Relaxed surfaces of Ni31Ge5Si7 (P321)

Miller indices refer to the conventional cell with roughly a = 6.7 Å, c = 12.2 Å. A slab's termination, or an adsorbate's site, needn't be the most stable one. Unless it was free, the lattice is the bulk crystal's, which may come from another functional.

A (0001) slab with C added as an adsorbate (1 C, 5 Ge, 31 Ni and 7 Si atoms), relaxed in RPBE with the first 30 atoms held:
44
Lattice="6.7893 0 0 -3.3947 5.8797 0 0 0 25.5189" pbc="T T F"
Ni 0 0 5.819
Ge -1.035 2.067 5.823
Ge 2.122 3.95 5.823
Ge -1.087 5.743 5.823
Ni 0 3.92 6.787
Ni 4.452 0.347 6.888
Ni 1.469 1.851 6.888
Ni 4.263 3.682 6.888
Ge 0 0 8.345
Ni -1.068 2.12 8.292
Ni 2.092 3.895 8.292
Ni -1.025 5.744 8.292
Si 3.395 1.96 8.58
Si 0 3.92 9.219
Ni 4.621 0.216 9.578
Ni 1.272 1.77 9.578
Ni 4.292 3.894 9.578
Ni 0 0 10.818
Ni -0.851 2.429 10.841
Ni 1.717 3.928 10.841
Ni -0.865 5.402 10.841
Ni 3.395 1.96 11.108
Si 4.621 0 12.01
Si 1.084 1.878 12.01
Si -2.31 4.002 12.01
Ni 0 3.92 12.911
Ni 0 0 13.201
Ni 2.53 0.477 13.178
Ni 5.111 1.952 13.178
Ni 2.543 3.45 13.178
Ni 0.853 1.978 14.432
Ni 1.216 5.618 14.429
Ni -2.154 4.089 14.482
Si 3.443 2.002 14.76
Ni 2.324 0.188 15.521
Si -0.016 3.843 15.499
Ge 3.22 5.778 15.822
Ni 5.486 1.997 15.858
Ni 2.269 3.661 15.851
Ni 1.037 1.576 17.023
Ni 0.779 5.454 16.992
Ni 3.443 1.947 17.119
Ni -1.745 4.463 17.113
C 2.487 0.365 17.428

A (0001) slab with C added as an adsorbate (1 C, 5 Ge, 31 Ni and 7 Si atoms), relaxed in RPBE with the first 30 atoms held:
44
Lattice="6.7893 0 0 -3.3947 5.8797 0 0 0 25.5189" pbc="T T F"
Ni 0 0 5.819
Ge -1.035 2.067 5.823
Ge 2.122 3.95 5.823
Ge -1.087 5.743 5.823
Ni 0 3.92 6.787
Ni 4.452 0.347 6.888
Ni 1.469 1.851 6.888
Ni 4.263 3.682 6.888
Ge 0 0 8.345
Ni -1.068 2.12 8.292
Ni 2.092 3.895 8.292
Ni -1.025 5.744 8.292
Si 3.395 1.96 8.58
Si 0 3.92 9.219
Ni 4.621 0.216 9.578
Ni 1.272 1.77 9.578
Ni 4.292 3.894 9.578
Ni 0 0 10.818
Ni -0.851 2.429 10.841
Ni 1.717 3.928 10.841
Ni -0.865 5.402 10.841
Ni 3.395 1.96 11.108
Si 4.621 0 12.01
Si 1.084 1.878 12.01
Si -2.31 4.002 12.01
Ni 0 3.92 12.911
Ni 0 0 13.201
Ni 2.53 0.477 13.178
Ni 5.111 1.952 13.178
Ni 2.543 3.45 13.178
Ni -2.126 4.099 14.406
Ni 1.255 5.664 14.394
Ni 0.868 1.978 14.476
Si 3.397 1.951 14.767
Si -0.002 3.997 15.344
Ni 5.503 1.863 15.739
Ni 2.326 0.209 15.752
Ni 2.313 3.637 15.828
Ge 3.371 5.767 15.787
Ni -1.964 4.085 16.916
Ni 1.017 5.461 16.903
Ni 3.533 1.941 17.181
Ni 0.261 2.907 17.331
C 5.263 2.428 17.531

A (0001) slab with O added as an adsorbate (5 Ge, 31 Ni, 1 O and 7 Si atoms), relaxed in RPBE with the first 30 atoms held:
44
Lattice="6.7893 0 0 -3.3947 5.8797 0 0 0 25.5189" pbc="T T F"
Ni 0 0 5.819
Ge -1.035 2.067 5.823
Ge 2.122 3.95 5.823
Ge -1.087 5.743 5.823
Ni 0 3.92 6.787
Ni 4.452 0.347 6.888
Ni 1.469 1.851 6.888
Ni 4.263 3.682 6.888
Ge 0 0 8.345
Ni -1.068 2.12 8.292
Ni 2.092 3.895 8.292
Ni -1.025 5.744 8.292
Si 3.395 1.96 8.58
Si 0 3.92 9.219
Ni 4.621 0.216 9.578
Ni 1.272 1.77 9.578
Ni 4.292 3.894 9.578
Ni 0 0 10.818
Ni -0.851 2.429 10.841
Ni 1.717 3.928 10.841
Ni -0.865 5.402 10.841
Ni 3.395 1.96 11.108
Si 4.621 0 12.01
Si 1.084 1.878 12.01
Si -2.31 4.002 12.01
Ni 0 3.92 12.911
Ni 0 0 13.201
Ni 2.53 0.477 13.178
Ni 5.111 1.952 13.178
Ni 2.543 3.45 13.178
Ni 0.915 1.953 14.474
Ni -2.161 4.111 14.474
Ni 1.246 5.696 14.474
Si 3.395 1.96 14.759
Si 0 3.92 15.253
Ni 2.317 0.17 15.735
Ni 5.484 1.921 15.735
Ni 2.384 3.788 15.735
Ge 0 0 15.887
Ni 3.395 1.96 16.998
Ni 0.722 2.588 17.1
Ni -1.515 3.961 17.099
Ni 0.793 5.212 17.1
O 0 3.92 18.176

A (0001) slab with O added as an adsorbate (5 Ge, 31 Ni, 1 O and 7 Si atoms), relaxed in RPBE with the first 30 atoms held:
44
Lattice="6.7893 0 0 -3.3947 5.8797 0 0 0 25.5189" pbc="T T F"
Ni 0 0 5.819
Ge -1.035 2.067 5.823
Ge 2.122 3.95 5.823
Ge -1.087 5.743 5.823
Ni 0 3.92 6.787
Ni 4.452 0.347 6.888
Ni 1.469 1.851 6.888
Ni 4.263 3.682 6.888
Ge 0 0 8.345
Ni -1.068 2.12 8.292
Ni 2.092 3.895 8.292
Ni -1.025 5.744 8.292
Si 3.395 1.96 8.58
Si 0 3.92 9.219
Ni 4.621 0.216 9.578
Ni 1.272 1.77 9.578
Ni 4.292 3.894 9.578
Ni 0 0 10.818
Ni -0.851 2.429 10.841
Ni 1.717 3.928 10.841
Ni -0.865 5.402 10.841
Ni 3.395 1.96 11.108
Si 4.621 0 12.01
Si 1.084 1.878 12.01
Si -2.31 4.002 12.01
Ni 0 3.92 12.911
Ni 0 0 13.201
Ni 2.53 0.477 13.178
Ni 5.111 1.952 13.178
Ni 2.543 3.45 13.178
Ni 0.873 2.022 14.393
Ni -2.085 4.12 14.388
Ni 1.22 5.621 14.423
Si 3.389 1.963 14.789
Si 0.005 3.915 15.623
Ni 2.342 0.149 15.69
Ni 5.48 1.964 15.697
Ni 2.375 3.75 15.787
Ge 6.778 0.002 15.875
Ni 0.966 2.073 16.846
Ni -2.108 4.007 16.843
Ni 1.126 5.622 16.945
Ni 3.399 1.951 17.207
O 3.982 0.737 18.308

A (0001) slab (5 Ge, 31 Ni and 7 Si atoms), relaxed in RPBE with the first 30 atoms held:
43
Lattice="6.7893 0 0 -3.3947 5.8797 0 0 0 25.5189" pbc="T T F"
Ni 0 0 5.819
Ge -1.035 2.067 5.823
Ge 2.122 3.95 5.823
Ge -1.087 5.743 5.823
Ni 0 3.92 6.787
Ni 4.452 0.347 6.888
Ni 1.469 1.851 6.888
Ni 4.263 3.682 6.888
Ge 0 0 8.345
Ni -1.068 2.12 8.292
Ni 2.092 3.895 8.292
Ni -1.025 5.744 8.292
Si 3.395 1.96 8.58
Si 0 3.92 9.219
Ni 4.621 0.216 9.578
Ni 1.272 1.77 9.578
Ni 4.292 3.894 9.578
Ni 0 0 10.818
Ni -0.851 2.429 10.841
Ni 1.717 3.928 10.841
Ni -0.865 5.402 10.841
Ni 3.395 1.96 11.108
Si 4.621 0 12.01
Si 1.084 1.878 12.01
Si -2.31 4.002 12.01
Ni 0 3.92 12.911
Ni 0 0 13.201
Ni 2.53 0.477 13.178
Ni 5.111 1.952 13.178
Ni 2.543 3.45 13.178
Ni 0.879 2.02 14.378
Ni -2.085 4.109 14.378
Ni 1.206 5.631 14.378
Si 3.395 1.96 14.784
Si 0 3.92 15.561
Ni 2.244 0.163 15.686
Ni 5.526 1.862 15.686
Ni 2.414 3.855 15.686
Ge 0 0 16.483
Ni 0.985 2.171 16.828
Ni -2.007 3.941 16.828
Ni 1.022 5.647 16.828
Ni 3.395 1.96 17.036
